Relaxed structures from a DFT study of Hf(OtBu)4 adsorbed on amorphous Si3N4 with 4.3 NH2 and 4.3 NH per nm²

They can include metastable forms and reference structures, such as a clean host or a free molecule. Learned potentials proposed many of the starting structures, and made any amorphous part.

A slab (C16H92HfN92O4Si62), relaxed in r2SCAN+rVV10 with the first 78 atoms held:
267
Lattice="14.8504 0 0 -0.2059 15.6823 0 0 0 33" pbc="T T F"
H 13.02 4.703 5
H 5.492 12.544 5
H 11.577 2.737 5.169
H 2.224 5.796 5.18
H 4.048 10.578 5.169
H 9.546 13.637 5.18
H 4.895 0.087 5.398
H 6.408 2.757 5.417
H 12.217 7.928 5.398
H 13.73 10.598 5.417
H 0.223 4.558 5.589
H 7.545 12.399 5.589
H 4.157 3.87 5.727
H 11.479 11.711 5.727
H 0.017 7.137 5.786
H 7.34 14.978 5.786
Si 12.192 3.86 5.898
Si 4.664 11.701 5.898
H 9.923 7.277 6.009
H 2.395 15.118 6.009
H 13.265 0.943 6.179
H 5.737 8.784 6.179
N 12.342 7.451 6.282
N 4.814 15.292 6.282
H 1.965 1.413 6.474
N 8.97 2.868 6.483
N 0.587 4.529 6.536
Si 2.178 5.07 6.478
H 9.287 9.254 6.474
N 1.441 10.709 6.483
N 7.909 12.37 6.536
Si 9.501 12.911 6.478
N 3.631 4.099 6.553
H 8.647 6.42 6.608
H 5.314 6.986 6.606
N 10.953 11.94 6.553
H 1.118 14.262 6.608
H 12.636 14.827 6.606
Si 7.124 2.7 6.714
N 10.98 4.927 6.706
Si 14.446 10.541 6.714
N 3.452 12.768 6.706
N 5.484 6.014 6.828
N 12.807 13.855 6.828
Si 10.975 6.671 6.867
Si 13.918 7.426 6.882
Si 3.447 14.512 6.867
Si 6.389 15.267 6.882
N 8.33 5.551 7.019
N 0.802 13.392 7.019
N 13.073 3.293 7.276
N 5.545 11.134 7.276
N 2.119 1.667 7.433
Si 9.514 4.366 7.401
N 9.441 9.508 7.433
Si 1.986 12.207 7.401
N 6.909 1.189 7.522
Si 13.011 1.568 7.501
N 14.232 9.03 7.522
Si 5.483 9.409 7.501
Si 4.238 5.205 7.707
Si 11.56 13.046 7.707
Si 14.318 4.451 7.774
Si 6.811 5.541 7.783
N 2.79 6.118 7.84
Si 6.79 12.292 7.774
Si 14.133 13.382 7.783
N 10.112 13.959 7.84
Si 9.845 1.893 7.914
N 6.641 3.792 7.904
Si 2.317 9.735 7.914
N 13.963 11.633 7.904
N 11.346 1.037 7.985
N 3.818 8.878 7.985
N 14.023 6.166 8.137
N 6.495 14.007 8.137
N 10.729 7.092 8.543
N 3.201 14.934 8.543
Si 3.142 1.027 8.627
N 14.391 1.179 8.556
Si 0.967 2.201 8.614
Si 10.462 8.868 8.63
N 6.859 9.007 8.561
Si 8.285 10.033 8.617
N 9.853 3.392 8.785
Si 2.899 7.546 8.84
N 2.327 11.232 8.79
Si 10.225 15.385 8.835
N 9.03 0.71 8.894
N 1.498 8.553 8.892
N 4.627 1.683 8.995
Si 5.544 3.096 9.039
N 0.447 3.796 9
N 11.944 9.531 8.999
Si 12.863 10.942 9.044
N 7.771 11.63 8.996
Si 7.383 1.084 9.215
Si 14.702 8.931 9.222
N 4.679 4.534 9.344
N 6.424 6.382 9.316
N 12 12.382 9.342
N 13.73 14.246 9.304
N 2.156 1.877 9.804
Si 13.801 6.343 9.824
N 9.469 9.705 9.81
Si 6.276 14.184 9.824
Si 14.517 0.042 9.885
Si 6.983 7.871 9.899
N 6.79 2.482 10.096
Si 11.026 6.261 10.105
N 14.093 10.324 10.119
Si 3.502 14.101 10.098
N 13.677 7.951 10.246
N 6.363 0.112 10.254
N 12.515 5.325 10.294
N 4.985 13.167 10.27
Si 10.181 3.411 10.441
Si 5.728 5.365 10.511
N 3.514 7.37 10.46
Si 2.647 11.256 10.454
Si 13.038 13.23 10.502
N 10.844 15.202 10.454
Si 4.934 1.017 10.611
Si 0.706 4.346 10.623
N 0.399 5.982 10.594
N 8.421 7.305 10.626
Si 12.257 8.865 10.618
Si 8.026 12.18 10.62
N 7.721 13.816 10.589
N 0.909 15.167 10.59
N 11.709 2.639 10.783
N 9.961 5.089 10.763
N 4.174 10.506 10.838
N 2.431 12.939 10.755
N 11.074 7.678 11.133
N 3.555 15.518 11.134
N 2.31 4.335 11.238
N 9.629 12.166 11.245
N 13.695 0.748 11.26
Si 11.942 0.937 11.258
Si 2.698 2.673 11.257
N 6.155 8.587 11.263
Si 4.403 8.789 11.278
Si 10.012 10.499 11.268
N 14.491 12.627 11.337
Si 12.727 3.946 11.38
N 7.171 4.75 11.381
Si 8.526 5.78 11.432
Si 5.205 11.826 11.4
Si 0.997 13.644 11.4
N 9.091 2.658 11.524
Si 7.449 3.066 11.543
Si 3.111 5.924 11.544
H 0.525 6.476 11.47
N 1.539 10.493 11.517
Si 10.424 13.759 11.542
H 7.86 14.298 11.472
N 4.345 2.341 11.58
N 14.398 3.47 11.588
N 11.652 10.164 11.606
Si -0.092 10.948 11.557
N 6.868 11.306 11.578
Si 2.15 0.131 11.819
Si 9.468 7.956 11.84
N 4.762 5.66 11.895
N 12.075 13.501 11.901
Si 14.702 1.879 12.224
H 9.494 2.028 12.208
Si 7.157 9.723 12.22
N 1.625 1.712 12.309
N 8.933 9.538 12.316
H 1.96 9.953 12.265
H 4.803 2.603 12.446
H 12.152 10.495 12.427
H 5.096 5.198 12.728
H 12.399 12.996 12.715
N 9.447 14.326 12.827
N 11.341 0.923 12.894
N 2.175 6.454 12.869
N 9.019 6.634 12.886
N 3.797 8.764 12.909
N 1.474 14.5 12.854
N 6.75 2.489 13.028
N 12.232 4.391 12.976
N 4.78 12.419 12.961
H 11.25 4.586 13.114
N 14.05 10.542 13.079
H 3.86 12.822 13.072
H 6.833 1.496 13.215
H 13.427 6.339 13.238
H 2.151 7.409 13.191
H 9.518 15.264 13.188
H 12.844 7.995 13.301
H 11.611 0.091 13.41
H 11.724 1.716 13.4
H 1.576 5.818 13.367
H 14.598 7.673 13.363
H 4.028 7.919 13.42
H 4.21 9.535 13.425
H 8.969 13.671 13.423
H 14.208 9.628 13.482
H 9.631 6.253 13.594
H 2.038 14.121 13.599
H 12.588 3.782 13.703
C 13.613 7.319 13.679
H 5.018 11.829 13.747
N 14.073 1.792 13.839
H 7.061 2.994 13.848
N 6.503 9.673 13.823
H 14.2 11.231 13.81
H 13.87 0.844 14.134
H 6.39 8.731 14.181
H 9.498 11.182 14.329
H 14.188 13.754 14.371
H 14.714 2.189 14.515
H 7.09 10.175 14.479
H 1.393 12.264 14.703
H 11.938 5.788 15.244
C 13.537 7.247 15.195
H 11.391 7.476 15.248
H 14.506 5.317 15.316
H 9.115 8.933 15.312
C 9.406 11.645 15.314
H 10.043 12.533 15.349
C 14.18 13.973 15.44
H 0.754 6.704 15.49
H 8.368 11.962 15.459
C 12.148 6.787 15.63
H -0.122 14.907 15.583
C 14.614 6.318 15.743
O 13.769 8.55 15.721
C 1.402 12.569 15.753
H 13.149 14.11 15.775
H 2.031 13.456 15.86
O 14.071 11.664 16.012
O 11.197 10.345 16.185
C -0.022 12.841 16.233
C 9.032 9.365 16.312
H 1.844 11.758 16.336
C 9.834 10.66 16.399
H 7.977 9.544 16.531
Hf 13.058 10.116 16.595
H 12.08 6.765 16.722
H 14.544 6.245 16.83
H 9.412 8.645 17.041
C -0.028 13.161 17.725
C 9.697 11.286 17.784
H 10.294 12.2 17.845
H 0.565 14.054 17.936
H 8.656 11.537 18
H 13.8 13.333 18.07
H 0.388 12.325 18.291
O 13.236 9.904 18.492
H 10.053 10.59 18.546
H 13.446 7.292 18.943
H 0.194 8.05 18.958
C 14.115 7.934 19.519
C 13.466 9.296 19.749
H 11.452 8.525 19.845
H 0.5 10.31 20.041
H 14.338 7.441 20.467
C 12.121 9.139 20.451
H 11.657 10.116 20.596
C 14.391 10.206 20.55
H 13.945 11.197 20.652
H 12.242 8.663 21.426
H 14.571 9.801 21.548

The free adsorbate (C16H36HfO4), relaxed in r2SCAN+rVV10:
57
C16H36HfO4
Hf -0.122 -0.15 -0.189
C 0.778 1.155 3.292
C -0.261 0.056 3.092
C -1.612 0.478 3.662
C 0.206 -1.251 3.725
O -0.423 -0.161 1.705
H 0.943 1.352 4.353
H 1.727 0.862 2.84
H 0.443 2.079 2.815
H -1.949 1.399 3.181
H -1.546 0.652 4.738
H -2.355 -0.299 3.479
H -0.523 -2.04 3.534
H 0.33 -1.143 4.804
H 1.163 -1.554 3.295
C -3.397 1.014 -2.658
C -2.913 1.222 -1.227
C -3.899 0.623 -0.229
C -2.696 2.706 -0.942
O -1.674 0.557 -1.084
H -3.51 -0.052 -2.862
H -4.358 1.505 -2.821
H -2.672 1.424 -3.362
H -4.873 1.112 -0.295
H -4.031 -0.442 -0.427
H -3.519 0.74 0.788
H -2.33 2.842 0.078
H -1.955 3.114 -1.632
H -3.625 3.269 -1.055
C 1.59 2.988 -1.778
C 2.346 1.855 -1.09
C 3.204 1.09 -2.093
C 3.201 2.393 0.053
O 1.402 0.958 -0.544
H 2.279 3.707 -2.225
H 0.948 2.586 -2.565
H 0.961 3.511 -1.056
H 2.578 0.686 -2.891
H 3.708 0.259 -1.595
H 3.96 1.739 -2.538
H 3.949 3.096 -0.316
H 2.571 2.904 0.783
H 3.713 1.571 0.556
C 0.274 -4.049 0.294
C 0.734 -3.247 -0.92
C 0.199 -3.864 -2.208
C 2.257 -3.156 -0.96
O 0.213 -1.94 -0.811
H 0.653 -5.072 0.256
H 0.633 -3.578 1.212
H -0.816 -4.082 0.329
H 0.569 -4.883 -2.338
H 0.511 -3.268 -3.067
H -0.892 -3.889 -2.186
H 2.709 -4.145 -1.056
H 2.629 -2.693 -0.043
H 2.573 -2.544 -1.807
